Relaxed surfaces of MgTiN2 (Fdd2)

Miller indices refer to the conventional cell with roughly a = 6.0 Å, b = 8.6 Å, c = 6.0 Å. A slab's termination, or an adsorbate's site, needn't be the most stable one. Unless it was free, the lattice is the bulk crystal's, which may come from another functional.

A (101) slab (10 Mg, 20 N and 10 Ti atoms), relaxed in r2SCAN with the first 8 atoms held:
40
Lattice="4.266 0 0 0 8.6007 0 0 0 23.3653" pbc="T T F"
N 2.115 0.105 11.616
N 4.248 6.346 11.616
Mg 4.231 0 11.683
Ti 2.032 2.15 11.749
N 0.032 2.255 11.666
N 2.165 4.196 11.666
Ti 4.165 4.3 11.749
Mg 2.098 6.451 11.683
Mg 4.265 0.028 7.368
N 0.067 2.263 7.388
N 2.2 4.188 7.388
Mg 2.132 6.423 7.368
N 2.142 0.138 7.469
N 0.009 6.313 7.469
Ti 2.017 2.17 7.587
Ti 4.15 4.28 7.587
N 2.093 2.084 9.531
N 4.226 4.367 9.531
Ti 0.044 6.498 9.465
N 2.086 6.56 9.536
N 4.219 8.491 9.536
Ti 2.177 8.554 9.465
Mg 4.228 2.123 9.564
Mg 2.095 4.328 9.564
N 2.088 2.078 13.821
Mg 4.221 2.109 13.794
Mg 2.088 4.341 13.794
N 4.221 4.372 13.821
Ti 0.03 6.508 13.829
N 2.082 6.567 13.799
Ti 2.163 8.543 13.829
N 4.215 8.484 13.799
Ti 2.006 2.15 15.776
Ti 4.139 4.3 15.776
N 2.136 0.138 15.864
N 0.003 6.312 15.864
Mg 4.257 0.011 15.964
N 0.07 2.259 15.96
N 2.203 4.192 15.96
Mg 2.124 6.44 15.964

A (010) slab (6 Mg, 12 N and 6 Ti atoms), relaxed in r2SCAN:
24
Lattice="4.266 0 0 -0.0126 4.266 0 0 0 25.6605" pbc="T T F"
N 4.257 2.272 7.316
Mg 2.125 2.14 7.416
N 2.131 0.042 7.59
Ti -0.012 4.141 7.554
N -0.009 4.249 9.483
Mg -0.003 2.111 9.591
Ti 2.114 4.186 9.599
N 2.122 2.188 9.722
N 2.14 0.045 11.651
Ti 2.23 2.054 11.745
Mg 0.006 4.244 11.768
N 4.204 2.128 11.85
N 2.071 2.128 13.81
Ti 0.097 2.054 13.916
Mg 2.139 4.244 13.892
N 0.007 0.045 14.009
N 4.255 2.188 15.939
Mg 2.13 2.111 16.07
Ti 4.247 4.186 16.062
N 2.124 4.249 16.177
N 4.264 0.042 18.071
Ti 2.121 4.141 18.106
Mg 4.258 2.14 18.245
N 2.124 2.272 18.345
